Relaxed surfaces of Cu2MnTi3Se8 (R-3m)

Miller indices refer to the conventional cell with roughly a = 7.4 Å, c = 18.6 Å. A slab's termination, or an adsorbate's site, needn't be the most stable one. Unless it was free, the lattice is the bulk crystal's, which may come from another functional.

A (0001) slab (8 Cu, 4 Mn, 32 Se and 12 Ti atoms, net moment 16.8 μB), relaxed in RPBE:
56
Lattice="7.4911 0 0 0 12.975 0 0 0 27.3066" pbc="T T F"
Mn 0 0.011 8.17
Se 2.001 7.678 8.806
Se 5.49 7.678 8.806
Se 3.746 10.879 8.915
Se 1.938 1.164 9
Se 5.553 1.164 9
Se 0 4.382 8.979
Se 3.746 4.505 9.01
Se 0 10.743 9.037
Cu 0 7.982 10.092
Ti 1.856 5.692 10.212
Ti 5.636 5.692 10.212
Ti 0 2.146 10.407
Ti 3.746 8.8 10.376
Ti 1.887 11.961 10.407
Ti 5.604 11.961 10.407
Cu 3.746 4.144 11.4
Se 3.746 6.604 11.942
Se 3.746 12.9 11.946
Se 0 12.958 11.923
Se 0 6.36 12.008
Se 1.971 9.832 12
Se 5.521 9.832 12
Se 1.668 3.205 12.13
Se 5.823 3.205 12.13
Cu 0 8.65 12.836
Cu 3.746 2.114 12.954
Mn 3.746 10.852 13.543
Mn 0 4.285 13.763
Cu 0 0.049 14.353
Cu 3.746 6.487 14.47
Se 2.077 11.933 15.176
Se 5.414 11.933 15.176
Se 1.775 5.306 15.307
Se 5.716 5.306 15.307
Se 3.746 8.778 15.299
Se 0 2.237 15.361
Se 3.746 2.179 15.384
Se 0 8.533 15.365
Cu 0 10.994 15.906
Ti 3.746 0.016 16.899
Ti 1.859 3.176 16.9
Ti 5.632 3.176 16.9
Ti 0 6.338 16.931
Ti 1.89 9.445 17.094
Ti 5.601 9.445 17.094
Cu 3.746 7.155 17.215
Se 1.807 0.999 18.307
Se 5.684 0.999 18.307
Se 3.746 4.395 18.269
Se 0 10.633 18.297
Se 3.746 10.756 18.328
Se 0 4.259 18.392
Se 1.744 7.459 18.5
Se 5.747 7.459 18.5
Mn 3.746 2.151 19.137

A (0001) slab with H added as an adsorbate (8 Cu, 1 H, 4 Mn, 32 Se and 12 Ti atoms, net moment 17.4 μB), relaxed in RPBE with the first 39 atoms held:
57
Lattice="7.4911 0 0 0 12.975 0 0 0 27.3066" pbc="T T F"
Mn 0 0.011 6.92
Se 2.001 7.678 7.556
Se 5.49 7.678 7.556
Se 1.938 1.164 7.75
Se 5.553 1.164 7.75
Se 0 4.382 7.729
Se 3.746 10.879 7.665
Se 3.746 4.505 7.76
Se 0 10.743 7.787
Cu 0 7.982 8.842
Ti 1.856 5.692 8.962
Ti 5.636 5.692 8.962
Ti 3.746 8.8 9.126
Ti 0 2.146 9.157
Ti 1.887 11.961 9.157
Ti 5.604 11.961 9.157
Cu 3.746 4.144 10.15
Se 3.746 6.604 10.692
Se 1.971 9.832 10.75
Se 5.521 9.832 10.75
Se 3.746 12.9 10.696
Se 0 12.958 10.673
Se 0 6.36 10.758
Se 1.668 3.205 10.88
Se 5.823 3.205 10.88
Cu 0 8.65 11.586
Cu 3.746 2.114 11.704
Mn 3.746 10.852 12.293
Mn 0 4.285 12.513
Cu 0 0.049 13.103
Cu 3.746 6.487 13.22
Se 2.077 11.933 13.926
Se 5.414 11.933 13.926
Se 3.746 8.778 14.049
Se 0 2.237 14.111
Se 3.746 2.179 14.134
Se 1.775 5.306 14.057
Se 5.716 5.306 14.057
Se 0 8.533 14.115
Cu 0 10.989 14.653
Ti 3.746 0.032 15.671
Ti 1.896 3.147 15.677
Ti 5.596 3.147 15.677
Ti 0 6.317 15.694
Ti 1.887 9.439 15.846
Ti 5.604 9.439 15.846
Cu 3.746 7.123 15.955
Se 3.746 4.369 17.022
Se 0 10.629 17.044
Se 1.832 1.011 17.069
Se 5.66 1.011 17.069
Se 0 4.248 17.135
Se 3.746 10.757 17.067
Se 1.748 7.451 17.246
Se 5.744 7.451 17.246
Mn 3.746 2.151 18.109
H 3.746 2.147 19.721

A (0001) slab with N added as an adsorbate (8 Cu, 4 Mn, 1 N, 32 Se and 12 Ti atoms, net moment 13.2 μB), relaxed in RPBE with the first 39 atoms held:
57
Lattice="7.4911 0 0 0 12.975 0 0 0 27.3066" pbc="T T F"
Mn 0 0.011 6.92
Se 2.001 7.678 7.556
Se 5.49 7.678 7.556
Se 1.938 1.164 7.75
Se 5.553 1.164 7.75
Se 0 4.382 7.729
Se 3.746 10.879 7.665
Se 3.746 4.505 7.76
Se 0 10.743 7.787
Cu 0 7.982 8.842
Ti 1.856 5.692 8.962
Ti 5.636 5.692 8.962
Ti 3.746 8.8 9.126
Ti 0 2.146 9.157
Ti 1.887 11.961 9.157
Ti 5.604 11.961 9.157
Cu 3.746 4.144 10.15
Se 3.746 6.604 10.692
Se 1.971 9.832 10.75
Se 5.521 9.832 10.75
Se 3.746 12.9 10.696
Se 0 12.958 10.673
Se 0 6.36 10.758
Se 1.668 3.205 10.88
Se 5.823 3.205 10.88
Cu 0 8.65 11.586
Cu 3.746 2.114 11.704
Mn 3.746 10.852 12.293
Mn 0 4.285 12.513
Cu 0 0.049 13.103
Cu 3.746 6.487 13.22
Se 2.077 11.933 13.926
Se 5.414 11.933 13.926
Se 3.746 8.778 14.049
Se 0 2.237 14.111
Se 3.746 2.179 14.134
Se 1.775 5.306 14.057
Se 5.716 5.306 14.057
Se 0 8.533 14.115
Cu 0 10.991 14.652
Ti 1.89 3.167 15.668
Ti 5.6 3.17 15.679
Ti 7.489 6.316 15.699
Ti 3.744 12.939 15.724
Ti 1.876 9.445 15.838
Ti 5.615 9.446 15.838
Cu 3.747 7.205 15.945
Se 1.823 0.999 16.991
Se 5.672 0.996 16.98
Se 0 10.626 17.05
Se 0 4.258 17.136
Se 3.744 4.266 17.099
Se 3.745 10.73 17.095
Se 1.755 7.446 17.241
Se 5.738 7.449 17.243
Mn 3.749 2.043 17.87
N 3.761 1.91 19.382
